Relaxed surfaces of NNd2O3Ca2 (R-3m)

Miller indices refer to the conventional cell with roughly a = 3.5 Å, c = 33.4 Å. A slab's termination, or an adsorbate's site, needn't be the most stable one. Unless it was free, the lattice is the bulk crystal's, which may come from another functional.

A (01-18) slab (10 Ca, 5 N, 10 Nd and 15 O atoms), relaxed in r2SCAN:
40
Lattice="3.502 0 0 0 14.0324 0 0 0 25.622" pbc="T T F"
Nd 1.751 8.782 7.82
Nd 1.751 12.334 7.84
Ca 1.751 5.151 7.929
O 0 6.87 7.858
N 0 10.61 7.871
Ca 1.751 1.805 8.012
O 0 3.463 8.039
O 0 0.1 8.057
N 1.751 8.78 10.199
O 1.751 5.132 10.278
Nd 0 7.005 10.322
Nd 0 10.528 10.322
O 1.751 12.409 10.266
Ca 0 0.074 10.385
O 1.751 1.743 10.383
Ca 0 3.457 10.366
O 0 0.025 12.811
Ca 1.751 1.723 12.782
O 0 3.354 12.774
Nd 1.751 5.296 12.842
N 0 7.041 12.811
Nd 1.751 8.786 12.78
O 0 10.727 12.849
Ca 1.751 12.359 12.84
O 1.751 12.338 15.239
Ca 0 14.007 15.237
Nd 0 3.553 15.3
Nd 0 7.077 15.3
O 1.751 8.95 15.344
Ca 0 10.624 15.256
O 1.751 1.672 15.356
N 1.751 5.301 15.423
O 0 10.619 17.583
Ca 1.751 12.277 17.61
O 0 13.981 17.565
Ca 1.751 8.93 17.693
Nd 1.751 1.747 17.782
N 0 3.471 17.751
Nd 1.751 5.3 17.802
O 0 7.211 17.765

A (0 1 -1 11) slab (10 Ca, 5 N, 10 Nd and 15 O atoms), relaxed in r2SCAN with the first 15 atoms held:
40
Lattice="3.502 0 0 1.751 15.9737 0 0 0 26.1939" pbc="T T F"
N 3.502 9.64 11.244
Nd 1.751 11.383 11.526
O 3.502 13.223 11.902
Ca 1.751 14.894 12.114
O 1.751 0.597 12.333
Ca 3.502 2.275 12.551
O 1.751 3.946 12.763
Nd 3.502 5.786 13.14
N 1.751 7.529 13.421
Nd 3.502 9.271 13.703
O 1.751 11.111 14.08
Ca 3.502 12.782 14.292
O 1.751 14.46 14.51
Ca 1.751 0.163 14.729
O 3.502 1.834 14.941
Ca 3.502 3.308 7.811
O 1.751 4.78 8.123
Ca 3.502 6.531 8.322
O 1.751 8.142 8.498
Nd 3.502 10.034 8.839
N 1.751 11.832 9.102
Nd 3.502 13.502 9.376
Ca 1.751 0.899 9.94
O 1.751 15.229 9.863
O 3.502 2.659 10.093
Ca 1.751 4.364 10.421
O 3.502 6.027 10.621
Nd 1.751 7.909 10.975
Nd 1.751 3.657 15.303
N 3.502 5.381 15.702
Nd 1.751 7.223 16.041
O 3.502 9.086 16.137
Ca 1.751 10.738 16.396
O 3.502 12.424 16.564
Ca 1.751 14.028 16.829
O 3.502 15.73 16.994
Nd 3.502 1.419 17.567
N 1.751 3.036 17.604
Nd 3.502 4.931 18.133
O 1.751 6.33 18.185

A (01-15) slab (16 Ca, 8 N, 16 Nd and 24 O atoms), relaxed in r2SCAN with the first 22 atoms held:
64
Lattice="7.0039 0 0 1.751 12.532 0 0 0 26.6206" pbc="T T F"
O 3.502 5.274 11.504
O 7.004 5.274 11.504
Ca 1.751 3.633 11.886
Ca 5.253 3.633 11.886
O 3.502 1.985 12.264
O 7.004 1.985 12.264
Ca 1.751 0.336 12.642
Ca 5.253 0.336 12.642
O 1.751 11.227 13.024
O 5.253 11.227 13.024
Nd 3.502 9.371 13.31
Nd 7.004 9.371 13.31
N 1.751 7.639 13.652
N 5.253 7.639 13.652
Nd 3.502 5.907 13.993
Nd 7.004 5.907 13.993
O 1.751 4.051 14.279
O 5.253 4.051 14.279
Ca 3.502 2.41 14.661
Ca 7.004 2.41 14.661
O 1.751 0.761 15.039
O 5.253 0.761 15.039
Nd 7.005 11.423 7.551
N 1.573 9.924 8.129
N 5.433 9.924 8.128
Nd 3.502 8.457 8.316
Nd 7.004 8.161 8.498
O 1.805 6.491 8.831
O 5.203 6.487 8.832
Ca 3.506 4.846 9.172
Ca 6.995 4.766 9.207
O 1.739 3.197 9.631
O 5.265 3.191 9.655
O 7.004 12.358 9.782
Ca 3.459 1.595 9.869
Ca 7.05 1.57 9.875
Nd 1.777 10.621 10.424
Nd 5.226 10.626 10.422
O 3.503 12.472 10.39
N 3.502 8.877 10.685
N 7.004 8.861 10.802
Nd 1.779 7.124 11.224
Nd 5.225 7.125 11.225
Ca 1.742 11.642 15.37
Ca 5.261 11.642 15.368
O 3.502 10.006 15.709
O 7.004 9.958 15.809
Nd 1.719 8.108 16.112
Nd 5.285 8.105 16.113
N 7.001 6.259 16.369
N 3.503 6.437 16.743
Nd 1.738 4.642 16.832
Nd 5.266 4.626 16.832
O 3.497 2.851 16.891
O 7.009 2.882 16.936
Ca 1.759 1.252 17.326
Ca 5.246 1.192 17.354
O 1.727 12.148 17.631
O 5.277 12.145 17.633
Ca 3.501 10.64 17.986
Ca 7.003 10.41 18.104
O 1.963 8.961 18.394
O 5.042 8.962 18.394
Nd 3.503 7.436 18.932
